Relaxed surfaces of SbTeSe (C2/m)

Miller indices refer to the conventional cell with roughly a = 14.2 Å, b = 4.2 Å, c = 7.0 Å, beta = 114.3°. A slab's termination, or an adsorbate's site, needn't be the most stable one. Unless it was free, the lattice is the bulk crystal's, which may come from another functional.

A (20-1) slab (6 Sb, 6 Se and 6 Te atoms), relaxed in r2SCAN+rVV10:
18
Lattice="4.186 0 0 2.093 7.4933 0 0 0 28.5826" pbc="T T F"
Sb 4.184 0.662 7.145
Te 2.09 2.875 7.173
Se 4.185 6.087 7.19
Se 4.184 0.575 9.696
Sb 4.184 6.037 9.731
Te 2.092 3.793 9.771
Se 4.187 2.757 13.021
Sb 2.092 4.805 13.008
Te 4.185 7.03 12.974
Te 2.094 0.464 15.608
Sb 4.187 2.688 15.575
Se 2.092 4.736 15.562
Te 4.187 3.7 18.812
Sb 2.095 1.456 18.851
Se 2.096 6.919 18.886
Se 2.095 1.406 21.392
Te 4.189 4.618 21.41
Sb 2.096 6.832 21.437

A (40-1) slab (10 Sb, 10 Se and 10 Te atoms), relaxed in r2SCAN+rVV10:
30
Lattice="4.186 0 0 2.093 12.3338 0 0 0 31.6397" pbc="T T F"
Se 2.092 8 7.218
Sb 4.185 9.85 8.14
Te 4.185 4.862 8.65
Te 2.092 11.853 9.186
Sb 2.092 6.783 9.468
Se 4.185 8.657 10.383
Se 2.092 2.319 10.757
Sb 4.185 4.05 11.646
Te 2.092 11.407 11.905
Te 2.092 6.13 12.583
Sb 2.092 1.04 13.041
Se 4.185 2.719 14
Se 4.186 8.817 14.218
Sb 2.094 10.599 15.242
Te 2.093 5.494 15.347
Te 2.093 0.238 16.292
Sb 4.185 7.466 16.398
Se 2.093 9.248 17.422
Se 4.187 3.013 17.64
Sb 2.094 4.691 18.598
Te 4.187 11.935 19.057
Te 4.187 6.658 19.735
Sb 4.187 1.682 19.994
Se 2.094 3.412 20.882
Se 2.094 9.408 21.257
Sb 4.187 11.282 22.171
Te 4.187 6.212 22.453
Te 4.187 0.869 22.99
Sb 2.094 8.215 23.5
Se 4.187 10.065 24.422
